Relaxed structures from a DFT study of an adatom of Cu on free-standing monolayer InSe

They can include metastable forms and reference structures, such as a clean host or a free molecule. Learned potentials proposed many of the starting structures, and made any amorphous part.

A slab (CuIn72Se72, charge +2, net moment 1 μB), relaxed in r2SCAN+rVV10:
145
Lattice="24.0428 0 0 -12.0214 20.8217 0 0 0 21" pbc="T T F"
Se -0.009 2.308 7.812
Se 4.021 2.303 7.802
Se 8.014 2.311 7.817
Se 12.025 2.311 7.817
Se 16.017 2.302 7.803
Se 20.047 2.307 7.811
Se -2.002 5.799 7.805
Se 2.001 5.801 7.802
Se 6.001 5.778 7.836
Se 14.037 5.779 7.834
Se 18.036 5.802 7.803
Se -4.009 9.252 7.827
Se 0.005 9.252 7.826
Se 4.005 9.255 7.817
Se 16.032 9.254 7.814
Se -6.02 12.719 7.834
Se 2.015 12.72 7.829
Se 6.01 12.729 7.817
Se 10.019 12.738 7.835
Se 14.027 12.727 7.815
Se -8.017 16.194 7.827
Se 4.012 16.194 7.825
Se 7.999 16.19 7.804
Se 12.039 16.19 7.803
Se -10.004 19.658 7.805
Se -6.01 19.67 7.825
Se -2.002 19.677 7.828
Se 2.006 19.67 7.824
Se 5.999 19.658 7.806
Se 10.018 19.678 7.81
Se 10.02 5.775 7.864
Se 8.007 9.26 7.864
Se 12.031 9.26 7.86
Se -2.001 12.718 7.871
Se -4.011 16.2 7.87
Se 0.008 16.2 7.866
In 2.014 3.476 9.025
In 18.024 3.476 9.024
In 10.019 17.342 9.025
In 4.009 0 9.097
In 8.012 0.005 9.103
In 12.027 0.005 9.103
In 16.029 -0.001 9.098
In 10.02 3.441 9.103
In -2.003 3.492 9.059
In 6.015 3.459 9.099
In 14.023 3.461 9.099
In -4.005 6.941 9.097
In 0 6.941 9.097
In 3.999 6.95 9.099
In 8.002 6.934 9.1
In 12.038 6.935 9.1
In 16.037 6.95 9.099
In -2.002 10.385 9.106
In 2.008 10.406 9.103
In 5.986 10.427 9.104
In 10.021 10.428 9.1
In 14.051 10.426 9.104
In 18.028 10.402 9.103
In -4.024 13.872 9.103
In 0.022 13.873 9.104
In 4.015 13.884 9.104
In 8.005 13.885 9.1
In 12.034 13.884 9.099
In 16.019 13.882 9.103
In -10.016 17.353 9.098
In -6.032 17.366 9.105
In -2 17.375 9.104
In 2.028 17.365 9.106
In 6.01 17.352 9.098
In -12.002 20.811 9.059
In 7.997 20.811 9.06
In 2.082 3.516 11.804
In 17.957 3.516 11.803
In -2.003 3.593 11.842
In 10.019 17.264 11.804
In -11.916 20.761 11.841
In 7.909 20.761 11.843
In 4.018 0.002 11.886
In 8.014 0.005 11.889
In 12.025 0.005 11.889
In 16.019 0.002 11.887
In 10.019 3.442 11.89
In 6.018 3.46 11.887
In 14.02 3.461 11.887
In -4.012 6.948 11.886
In 0.007 6.949 11.886
In 8.002 6.934 11.892
In 12.037 6.935 11.891
In 4.001 6.952 11.887
In 16.035 6.952 11.887
In -2.002 10.384 11.893
In 2.009 10.408 11.889
In 5.987 10.427 11.891
In 10.021 10.428 11.892
In 14.05 10.426 11.891
In 18.027 10.404 11.889
In -4.024 13.872 11.896
In 0.022 13.873 11.896
In 4.014 13.882 11.889
In 8.004 13.882 11.888
In 12.035 13.881 11.888
In 16.02 13.881 11.889
In -10.013 17.343 11.887
In 6.007 17.343 11.887
In -6.033 17.367 11.892
In -2 17.375 11.895
In 2.028 17.366 11.893
Cu 22.038 1.158 13.14
Se 10.02 5.776 13.129
Se 8.008 9.26 13.13
Se 12.03 9.26 13.134
Se -2.001 12.717 13.129
Se -4.013 16.201 13.13
Se 0.009 16.2 13.134
Se 0.05 2.342 13.182
Se 3.992 2.318 13.159
Se 8.01 2.311 13.176
Se 12.028 2.311 13.176
Se 16.046 2.319 13.158
Se 19.987 2.343 13.184
Se -2.003 5.815 13.198
Se 2 5.768 13.159
Se 6 5.778 13.153
Se 14.038 5.778 13.155
Se 18.037 5.768 13.158
Se -4.013 9.25 13.169
Se 0.009 9.25 13.171
Se 4.003 9.252 13.177
Se 16.033 9.251 13.179
Se -6.022 12.718 13.163
Se 2.017 12.719 13.168
Se 6.012 12.731 13.177
Se 10.019 12.739 13.155
Se 14.025 12.73 13.179
Se -8.021 16.192 13.17
Se 4.015 16.192 13.172
Se 8.028 16.208 13.159
Se 12.011 16.207 13.158
Se 10.019 19.61 13.184
Se -9.99 19.65 13.197
Se -6.01 19.675 13.171
Se -2.002 19.679 13.168
Se 2.005 19.674 13.172
Se 5.984 19.65 13.198

A slab (CuIn72Se72, charge +1), relaxed in r2SCAN+rVV10:
145
Lattice="24.0428 0 0 -12.0214 20.8217 0 0 0 21" pbc="T T F"
Se 0.001 2.418 7.368
Se -9.928 19.612 7.368
Se 9.929 19.613 7.377
Se 4.021 2.321 7.487
Se 8.021 2.314 7.516
Se 12.021 2.312 7.521
Se 16.022 2.314 7.516
Se 20.021 2.322 7.481
Se -2.01 5.801 7.51
Se 2.011 5.802 7.509
Se 6.015 5.789 7.516
Se 10.019 5.785 7.52
Se 14.023 5.784 7.519
Se 18.028 5.79 7.514
Se -4.008 9.259 7.519
Se 0 9.262 7.515
Se 4.008 9.258 7.521
Se 8.013 9.255 7.522
Se 12.021 9.252 7.52
Se 16.03 9.255 7.521
Se -6.007 12.721 7.519
Se -2.003 12.725 7.521
Se 2.002 12.724 7.521
Se 6.007 12.72 7.521
Se 10.015 12.718 7.518
Se 14.028 12.717 7.516
Se -8.003 16.18 7.512
Se -4.001 16.19 7.514
Se -0.001 16.193 7.521
Se 4 16.19 7.515
Se 8.001 16.179 7.507
Se 12.021 16.177 7.482
Se -5.992 19.662 7.509
Se -1.999 19.663 7.52
Se 1.999 19.663 7.52
Se 5.991 19.661 7.506
In 0.003 0.002 8.328
In 4.02 0.004 8.74
In 20.019 0.007 8.738
In 2.014 3.48 8.738
In 22.027 3.477 8.737
In 10.015 17.332 8.738
In 14.025 17.337 8.738
In 8.03 0.004 8.795
In 12.021 0.001 8.8
In 16.013 0.003 8.793
In 6.026 3.479 8.783
In 10.024 3.474 8.797
In 14.018 3.474 8.796
In 18.018 3.479 8.781
In 8.021 6.943 8.798
In 12.021 6.94 8.798
In 16.021 6.943 8.796
In 0 6.954 8.783
In 4.019 6.951 8.795
In 20.024 6.952 8.794
In -6.012 10.41 8.8
In -2.004 10.414 8.797
In 2.004 10.414 8.798
In 6.012 10.409 8.802
In 10.018 10.402 8.798
In 14.024 10.403 8.797
In -4.005 13.879 8.797
In 0 13.881 8.798
In 4.004 13.878 8.797
In 8.009 13.866 8.795
In 12.022 13.864 8.783
In 16.033 13.864 8.795
In -5.998 17.345 8.784
In -2.001 17.349 8.797
In 1.999 17.349 8.797
In 5.999 17.344 8.782
In 0.006 0.004 11.08
In 4.046 0.046 11.534
In 19.992 0.048 11.531
In 2.065 3.481 11.532
In 21.978 3.477 11.53
In 10.037 17.287 11.532
In 13.999 17.293 11.532
In 8.024 0.003 11.58
In 12.021 0 11.586
In 16.018 0.003 11.579
In 6.042 3.487 11.571
In 10.026 3.474 11.583
In 14.017 3.474 11.582
In 18.002 3.488 11.569
In 0 6.944 11.565
In 4.016 6.946 11.581
In 8.022 6.945 11.584
In 12.021 6.94 11.585
In 16.021 6.945 11.582
In 20.027 6.947 11.579
In -6.011 10.41 11.586
In -2.003 10.412 11.583
In 2.002 10.411 11.583
In 6.011 10.41 11.588
In 10.017 10.401 11.584
In 14.025 10.401 11.583
In 12.022 13.846 11.571
In -4.006 13.881 11.583
In -0.001 13.881 11.584
In 4.005 13.88 11.583
In 8.012 13.871 11.58
In 16.03 13.87 11.58
In -6.007 17.35 11.566
In -2.004 17.349 11.583
In 2.002 17.35 11.582
In 6.007 17.349 11.565
Se 0 2.234 12.719
Se -10.087 19.704 12.719
Se 10.089 19.705 12.706
Se 4.02 2.32 12.846
Se 20.022 2.321 12.847
Se -1.999 5.759 12.833
Se 1.998 5.761 12.837
Se -8.032 16.211 12.833
Se 8.029 16.21 12.839
Se -6.032 19.671 12.837
Se 6.031 19.67 12.837
Se 8.018 2.314 12.858
Se 12.022 2.312 12.863
Se 16.026 2.314 12.856
Se 6.013 5.785 12.859
Se 10.018 5.783 12.862
Se 14.025 5.783 12.861
Se 18.029 5.785 12.857
Se -0.001 9.243 12.856
Se -4.005 9.251 12.861
Se 4.004 9.251 12.862
Se 8.014 9.254 12.865
Se 12.022 9.253 12.862
Se 16.029 9.254 12.862
Se -6.011 12.727 12.862
Se -2.005 12.724 12.86
Se 2.003 12.723 12.861
Se 6.011 12.728 12.862
Se 10.017 12.722 12.857
Se 14.026 12.72 12.858
Se -4.016 16.199 12.857
Se -0.001 16.195 12.86
Se 4.015 16.2 12.855
Se 12.021 16.179 12.851
Se -2.007 19.663 12.861
Se 2.007 19.664 12.861
Cu 24.04 0 13.632

A slab (CuIn72Se72, net moment 1 μB), relaxed in r2SCAN+rVV10:
145
Lattice="24.0428 0 0 -12.0214 20.8217 0 0 0 21" pbc="T T F"
Se -0.002 2.415 7.607
Se -9.93 19.613 7.606
Se 9.867 19.579 7.628
Se 4.014 2.315 7.812
Se 8.021 2.313 7.784
Se 12.024 2.312 7.783
Se 16.026 2.313 7.776
Se 20.03 2.285 7.797
Se -2.01 5.793 7.786
Se 2.01 5.803 7.762
Se 6.013 5.789 7.784
Se 10.02 5.786 7.784
Se 14.025 5.785 7.781
Se 18.032 5.779 7.781
Se -4.011 9.255 7.782
Se -0.003 9.259 7.78
Se 4.007 9.254 7.785
Se 8.015 9.258 7.784
Se 12.022 9.255 7.782
Se 16.028 9.255 7.786
Se -6.013 12.722 7.783
Se -2.007 12.723 7.783
Se 2.001 12.724 7.785
Se 6.002 12.721 7.779
Se 10.017 12.724 7.777
Se 14.021 12.728 7.782
Se -8.008 16.185 7.786
Se -4.004 16.189 7.78
Se -0.002 16.192 7.786
Se 4.001 16.192 7.782
Se 8.011 16.188 7.824
Se 11.994 16.203 7.799
Se -5.989 19.66 7.76
Se -2.004 19.664 7.786
Se 1.996 19.66 7.779
Se 6.003 19.667 7.824
In 11.949 20.779 8.619
In -1.987 3.456 9.016
In 1.977 3.469 9.031
In 0.008 6.943 9.048
In -10.021 17.373 9.015
In -6.002 17.357 9.048
In -8.029 20.797 9.032
In 12.021 -0.001 9.059
In 16.006 0.005 9.065
In 6.029 3.48 9.063
In 10.024 3.472 9.058
In 14.028 3.471 9.057
In 18.027 3.466 9.057
In 4.004 6.941 9.058
In 8.018 6.945 9.059
In 12.024 6.943 9.058
In 16.03 6.939 9.058
In 20.028 6.944 9.06
In -6.011 10.411 9.062
In -2.007 10.41 9.058
In 2.001 10.411 9.058
In 6.009 10.412 9.059
In 10.02 10.414 9.058
In 14.024 10.413 9.059
In -4.01 13.878 9.059
In -0.004 13.879 9.06
In 4.004 13.881 9.062
In 8.008 13.86 9.065
In 12.015 13.879 9.059
In 16.027 13.874 9.062
In -2.005 17.349 9.059
In 2.002 17.35 9.062
In 5.993 17.342 9.081
In 10.005 17.368 9.101
In -4.009 20.82 9.059
In 8.021 20.803 9.103
In 1.016 0.604 11.069
In 4.074 0.013 11.841
In 8.026 0.001 11.845
In 12.024 -0.001 11.844
In 16.011 0.003 11.844
In 22.044 3.432 11.81
In 2.051 3.519 11.846
In 6.059 3.496 11.844
In 10.034 3.474 11.843
In 14.032 3.473 11.842
In 18.028 3.465 11.841
In 0.003 6.943 11.832
In 12.027 6.945 11.843
In 16.032 6.94 11.843
In 20.035 6.935 11.843
In 4.014 6.951 11.845
In 8.024 6.952 11.843
In -6.01 10.412 11.847
In -2.008 10.409 11.843
In 2 10.409 11.843
In 6.01 10.414 11.843
In 10.023 10.417 11.843
In 14.026 10.416 11.844
In -4.011 13.879 11.843
In -0.005 13.878 11.844
In 4.004 13.88 11.848
In 8.008 13.867 11.844
In 12.015 13.883 11.843
In 16.023 13.886 11.844
In -2.007 17.348 11.844
In 2 17.349 11.849
In -6.006 17.354 11.834
In 13.994 17.378 11.807
In 5.998 17.345 11.861
In 10.024 17.427 11.901
In 8.079 20.79 11.903
Se -0.001 2.292 13.128
Se 4.049 2.333 13.107
Se 8.036 2.313 13.125
Se 12.03 2.313 13.119
Se 16.028 2.316 13.124
Se 20.043 2.319 13.108
Se -1.994 5.756 13.085
Se 2.007 5.814 13.144
Se 6.021 5.801 13.125
Se 10.024 5.788 13.118
Se 14.028 5.786 13.119
Se 18.033 5.779 13.119
Se -4.007 9.248 13.121
Se -0.005 9.25 13.117
Se 4.007 9.259 13.12
Se 8.018 9.262 13.119
Se 12.024 9.257 13.119
Se 16.028 9.255 13.118
Se -6.016 12.729 13.121
Se -2.009 12.721 13.119
Se 1.997 12.72 13.119
Se 6.003 12.718 13.126
Se 10.019 12.725 13.125
Se 14.021 12.73 13.121
Se -8.036 16.221 13.085
Se -4.013 16.192 13.118
Se -0.007 16.191 13.12
Se 3.992 16.187 13.133
Se 8.009 16.173 13.101
Se 12.03 16.202 13.108
Se -10.049 19.688 13.112
Se -5.981 19.653 13.146
Se -2 19.662 13.12
Se 1.993 19.661 13.126
Se 5.987 19.672 13.103
Cu 11.808 20.717 13.222
Se 9.837 19.563 13.394

A slab (CuIn72Se72, net moment 1 μB), relaxed in r2SCAN+rVV10:
145
Lattice="24.0428 0 0 -12.0214 20.8217 0 0 0 21" pbc="T T F"
Se -0.022 2.424 7.638
Se -9.97 19.619 7.645
Se 9.963 19.657 7.627
Se 3.988 2.314 7.735
Se 8.003 2.311 7.717
Se 12.016 2.315 7.714
Se 16.029 2.323 7.715
Se 6.006 5.779 7.711
Se 10.012 5.782 7.71
Se 14.019 5.785 7.71
Se 18.027 5.784 7.712
Se -4.005 9.264 7.707
Se 0.002 9.256 7.719
Se 4.007 9.258 7.71
Se 8.01 9.251 7.712
Se 12.019 9.253 7.708
Se 16.03 9.252 7.708
Se -6.005 12.726 7.713
Se -1.998 12.725 7.718
Se 2.007 12.726 7.713
Se 6.012 12.724 7.709
Se 10.021 12.724 7.707
Se 14.032 12.722 7.715
Se -8.008 16.187 7.72
Se -4 16.193 7.72
Se 0.005 16.198 7.715
Se 4.004 16.2 7.709
Se 7.988 16.183 7.676
Se 12.043 16.193 7.742
Se -6.004 19.656 7.724
Se -2.005 19.665 7.713
Se 2 19.669 7.711
Se 6.01 19.68 7.736
Se 20.053 2.325 7.784
Se -2.012 5.788 7.758
Se 2.001 5.782 7.763
In 0.003 0.06 8.764
In 10 17.361 8.934
In 8.017 -0.002 8.995
In 12.017 0.001 8.989
In 16.015 0.011 8.992
In 1.982 3.458 9.018
In 6.004 3.471 8.996
In 10.01 3.47 8.988
In 14.019 3.474 8.988
In 18.018 3.483 9.008
In 8.009 6.937 8.987
In 12.014 6.94 8.984
In 16.022 6.94 8.986
In -0.007 6.958 9.02
In 4.02 6.953 8.998
In 20.015 6.959 8.994
In -6.011 10.413 8.983
In -2.002 10.412 8.995
In 2.006 10.414 8.992
In 6.009 10.414 8.988
In 10.015 10.409 8.983
In 14.025 10.405 8.984
In -8.008 13.879 8.992
In -4.002 13.879 8.993
In 0.006 13.884 8.991
In 4.011 13.886 8.984
In 8.016 13.885 8.979
In 12.024 13.866 8.994
In -6.008 17.339 8.997
In 6.011 17.349 8.983
In -10.005 17.356 9.026
In -1.998 17.353 8.992
In 2.006 17.357 8.991
In -8.022 20.806 8.98
In 8.03 20.809 9.009
In -1.99 3.49 9.063
In 12.052 19.811 11.319
In 10.128 17.328 11.723
In 12.009 0 11.774
In 15.994 0.014 11.773
In 20.003 0.003 11.801
In 1.976 3.42 11.808
In 6.001 3.466 11.781
In 10.007 3.469 11.773
In 14.013 3.475 11.774
In 18.01 3.492 11.791
In 8.006 6.934 11.773
In 12.011 6.938 11.769
In 16.018 6.94 11.771
In -0.005 6.958 11.801
In 4.018 6.955 11.777
In 20.003 6.979 11.774
In -6.01 10.411 11.767
In -1.998 10.414 11.781
In 2.011 10.419 11.778
In 6.015 10.421 11.773
In 10.012 10.403 11.767
In 14.027 10.394 11.768
In -7.99 13.85 11.777
In 12.034 13.833 11.776
In -3.994 13.877 11.778
In 0.013 13.885 11.775
In 4.019 13.89 11.769
In 8.029 13.898 11.765
In -9.93 17.264 11.827
In -5.986 17.333 11.783
In -1.986 17.352 11.776
In 2.019 17.357 11.776
In 6.034 17.356 11.768
In -8.031 20.797 11.766
In -4.01 20.817 11.778
In -1.969 3.513 11.858
Se 12.011 2.314 13.047
Se 2.018 5.785 13.027
Se 10.011 5.782 13.048
Se 14.013 5.787 13.048
Se 8.011 9.249 13.046
Se 12.017 9.251 13.044
Se 16.031 9.251 13.046
Se 2.019 12.734 13.049
Se 6.027 12.74 13.042
Se 10.013 12.712 13.048
Se 4.029 16.201 13.045
Se 8.066 16.222 13.021
Se -6.014 19.654 13.043
Se 5.964 19.67 13.046
Se 4.005 2.285 13.051
Se 8.007 2.31 13.052
Se 16.011 2.321 13.06
Se 20.022 2.33 13.054
Se 6.008 5.779 13.057
Se 18.017 5.802 13.064
Se -2.047 5.863 13.066
Se -4.013 9.28 13.06
Se 0.01 9.275 13.066
Se 4.016 9.267 13.056
Se -5.99 12.71 13.057
Se -1.988 12.728 13.053
Se 14.043 12.699 13.054
Se -7.935 16.13 13.105
Se 12.059 16.136 13.068
Se -3.979 16.188 13.057
Se 0.018 16.198 13.052
Se -9.994 19.618 13.074
Se -2.008 19.663 13.055
Se 1.986 19.668 13.056
Cu 23.143 0.611 13.166
Se 9.825 19.591 13.273
Se 0 2.649 13.373

A slab (CuIn72Se72, net moment 1 μB), relaxed in r2SCAN+rVV10:
145
Lattice="24.0428 0 0 -12.0214 20.8217 0 0 0 21" pbc="T T F"
Se -0.025 2.424 7.639
Se -9.972 19.62 7.646
Se 9.96 19.657 7.627
Se 3.986 2.315 7.736
Se 8.001 2.312 7.719
Se 12.014 2.316 7.716
Se 16.027 2.324 7.718
Se 6.004 5.78 7.713
Se 10.01 5.783 7.711
Se 14.017 5.786 7.712
Se 18.025 5.784 7.714
Se -4.006 9.264 7.709
Se 0 9.257 7.72
Se 4.005 9.259 7.712
Se 8.008 9.252 7.713
Se 12.017 9.253 7.709
Se 16.028 9.253 7.71
Se -6.007 12.727 7.714
Se -1.999 12.726 7.719
Se 2.005 12.727 7.714
Se 6.01 12.725 7.711
Se 10.019 12.725 7.709
Se 14.03 12.722 7.717
Se -8.009 16.188 7.721
Se -4.002 16.193 7.72
Se 0.003 16.199 7.716
Se 4.003 16.202 7.711
Se 7.985 16.183 7.677
Se 12.042 16.194 7.744
Se -6.006 19.657 7.725
Se -2.007 19.666 7.714
Se 1.998 19.67 7.713
Se 6.008 19.682 7.74
Se 20.051 2.326 7.787
Se -2.014 5.789 7.76
Se 1.998 5.783 7.764
In -0.001 0.059 8.762
In 9.997 17.36 8.933
In 8.014 -0.001 8.996
In 12.015 0.002 8.991
In 16.012 0.013 8.995
In 1.98 3.459 9.019
In 6.002 3.472 8.998
In 10.008 3.471 8.99
In 14.017 3.475 8.991
In 18.016 3.484 9.011
In 8.007 6.938 8.989
In 12.012 6.941 8.986
In 16.021 6.941 8.988
In -0.009 6.959 9.021
In 4.017 6.954 8.999
In 20.013 6.96 8.996
In -6.012 10.414 8.985
In -2.003 10.413 8.996
In 2.004 10.415 8.993
In 6.007 10.414 8.989
In 10.013 10.41 8.984
In 14.023 10.406 8.985
In -8.009 13.879 8.993
In -4.004 13.88 8.994
In 0.004 13.885 8.992
In 4.009 13.887 8.985
In 8.014 13.886 8.981
In 12.022 13.866 8.995
In -6.009 17.34 8.998
In -10.006 17.358 9.028
In -2 17.354 8.993
In 2.004 17.358 8.992
In 6.009 17.351 8.985
In -8.024 20.808 8.98
In 8.029 20.811 9.013
In -1.992 3.491 9.065
In 12.046 19.81 11.318
In 10.131 17.33 11.723
In 12.007 0.001 11.776
In 15.992 0.015 11.776
In 20.004 0.003 11.805
In 1.975 3.421 11.809
In 5.998 3.467 11.783
In 10.005 3.47 11.775
In 14.011 3.476 11.777
In 18.007 3.494 11.794
In 8.004 6.935 11.774
In 12.009 6.939 11.771
In 16.016 6.941 11.773
In -0.007 6.959 11.803
In 4.016 6.956 11.779
In 20.002 6.98 11.776
In -6.012 10.412 11.769
In -2 10.415 11.783
In 2.01 10.42 11.779
In 6.013 10.423 11.774
In 10.01 10.403 11.769
In 14.025 10.395 11.769
In 12.032 13.833 11.778
In -7.992 13.851 11.779
In -3.996 13.878 11.779
In 0.011 13.887 11.776
In 4.017 13.891 11.77
In 8.028 13.9 11.767
In -9.933 17.263 11.828
In -5.988 17.334 11.784
In -1.988 17.353 11.777
In 2.017 17.358 11.778
In 6.033 17.357 11.77
In -8.034 20.796 11.766
In -4.013 20.817 11.779
In -1.973 3.515 11.86
Se 12.009 2.315 13.05
Se 2.016 5.786 13.029
Se 10.009 5.783 13.05
Se 8.009 9.25 13.047
Se 12.015 9.251 13.046
Se 16.029 9.252 13.048
Se 6.025 12.742 13.043
Se 10.011 12.713 13.05
Se 4.027 16.203 13.047
Se 8.066 16.225 13.023
Se -6.018 19.655 13.045
Se 5.963 19.671 13.048
Se 4.003 2.284 13.052
Se 8.005 2.31 13.053
Se 16.009 2.323 13.064
Se 20.019 2.331 13.057
Se 6.006 5.779 13.058
Se 14.011 5.789 13.05
Se 18.015 5.803 13.066
Se -2.049 5.864 13.068
Se -4.015 9.281 13.061
Se 0.008 9.277 13.067
Se 4.014 9.269 13.057
Se -5.992 12.711 13.059
Se -1.99 12.73 13.054
Se 2.017 12.736 13.051
Se 14.042 12.7 13.055
Se -7.937 16.131 13.106
Se 12.058 16.135 13.071
Se -3.981 16.189 13.058
Se 0.016 16.199 13.053
Se -10 19.619 13.071
Se -2.01 19.664 13.057
Se 1.984 19.669 13.058
Cu 23.148 0.607 13.172
Se 9.822 19.592 13.281
Se -0.003 2.65 13.373

A slab (CuIn72Se72, net moment 1 μB), relaxed in r2SCAN+rVV10:
145
Lattice="24.0428 0 0 -12.0214 20.8217 0 0 0 21" pbc="T T F"
Se 0.002 2.418 7.599
Se -9.927 19.613 7.601
Se 9.868 19.578 7.625
Se 4.016 2.318 7.808
Se 8.023 2.313 7.78
Se 12.027 2.313 7.781
Se 16.029 2.313 7.774
Se 20.032 2.284 7.797
Se -2.008 5.794 7.781
Se 2.012 5.805 7.758
Se 6.015 5.79 7.78
Se 10.022 5.786 7.781
Se 14.027 5.785 7.779
Se 18.034 5.779 7.778
Se -4.009 9.255 7.779
Se -0.001 9.261 7.776
Se 4.008 9.255 7.783
Se 8.017 9.259 7.781
Se 12.024 9.255 7.779
Se 16.031 9.255 7.782
Se -6.01 12.722 7.779
Se -2.004 12.724 7.779
Se 2.003 12.725 7.784
Se 6.004 12.721 7.778
Se 10.018 12.724 7.774
Se 14.022 12.728 7.778
Se -8.007 16.185 7.781
Se -4.001 16.19 7.776
Se 0.001 16.194 7.784
Se 4.003 16.192 7.782
Se 8.014 16.189 7.826
Se 11.995 16.205 7.797
Se -5.988 19.661 7.758
Se -2.002 19.665 7.783
Se 1.998 19.66 7.777
Se 6.005 19.667 7.825
In 11.951 20.782 8.609
In -1.983 3.457 9.011
In 1.978 3.469 9.026
In 0.009 6.945 9.043
In -10.019 17.374 9.011
In -6.002 17.357 9.043
In -8.029 20.799 9.026
In 8.015 -0.001 9.055
In 12.023 -0.001 9.057
In 16.008 0.007 9.064
In 6.033 3.482 9.059
In 10.026 3.472 9.055
In 14.031 3.472 9.055
In 18.029 3.466 9.056
In 4.007 6.941 9.055
In 8.02 6.946 9.055
In 12.026 6.943 9.055
In 16.032 6.939 9.054
In 20.031 6.944 9.057
In -6.009 10.412 9.058
In -2.005 10.411 9.054
In 2.003 10.411 9.056
In 6.011 10.412 9.057
In 10.022 10.414 9.055
In 14.026 10.413 9.055
In -4.007 13.879 9.054
In -0.002 13.88 9.058
In 4.007 13.881 9.061
In 8.01 13.859 9.064
In 12.017 13.88 9.056
In 16.029 13.875 9.057
In 5.995 17.342 9.081
In -2.003 17.35 9.056
In 2.004 17.35 9.061
In 10.008 17.369 9.104
In 8.025 20.803 9.103
In 1.023 0.59 11.061
In 4.074 0.014 11.837
In 8.028 0.002 11.842
In 12.025 -0.001 11.841
In 16.013 0.004 11.843
In 22.05 3.432 11.804
In 2.05 3.521 11.837
In 6.06 3.498 11.84
In 10.035 3.474 11.84
In 14.035 3.473 11.84
In 18.032 3.465 11.839
In -4.005 6.934 11.84
In 0.004 6.944 11.828
In 12.029 6.945 11.84
In 16.034 6.94 11.84
In 4.016 6.951 11.841
In 8.026 6.953 11.84
In -6.008 10.412 11.843
In -2.006 10.41 11.839
In 2.001 10.41 11.841
In 6.012 10.414 11.841
In 10.025 10.417 11.841
In 14.028 10.415 11.84
In -8.018 13.886 11.84
In -4.009 13.879 11.839
In -0.003 13.879 11.842
In 4.006 13.88 11.848
In 8.01 13.865 11.843
In 12.017 13.883 11.84
In -2.006 17.349 11.841
In 2.003 17.35 11.848
In -6.005 17.353 11.828
In 13.997 17.378 11.804
In 6 17.345 11.861
In 10.025 17.427 11.904
In 8.084 20.789 11.904
Se 0.005 2.283 13.115
Se 4.047 2.336 13.099
Se 8.036 2.314 13.122
Se 12.032 2.314 13.116
Se 16.031 2.317 13.123
Se 20.049 2.32 13.104
Se -1.991 5.755 13.081
Se 2.007 5.815 13.14
Se 6.023 5.802 13.122
Se 10.025 5.788 13.115
Se 14.03 5.786 13.116
Se 18.036 5.779 13.116
Se -4.005 9.248 13.117
Se -0.004 9.251 13.114
Se 4.008 9.258 13.118
Se 8.02 9.262 13.116
Se 12.026 9.256 13.116
Se 16.03 9.255 13.115
Se -6.014 12.729 13.117
Se -2.008 12.722 13.117
Se 1.999 12.72 13.117
Se 6.004 12.718 13.125
Se 10.022 12.724 13.124
Se 14.023 12.729 13.116
Se -8.033 16.219 13.082
Se -4.012 16.193 13.114
Se -0.005 16.192 13.117
Se 3.994 16.187 13.133
Se 8.01 16.171 13.101
Se 12.034 16.202 13.105
Se -10.042 19.684 13.114
Se -5.982 19.652 13.14
Se -1.999 19.663 13.118
Se 1.995 19.662 13.125
Se 5.989 19.673 13.101
Cu 11.814 20.702 13.212
Se 9.836 19.56 13.401
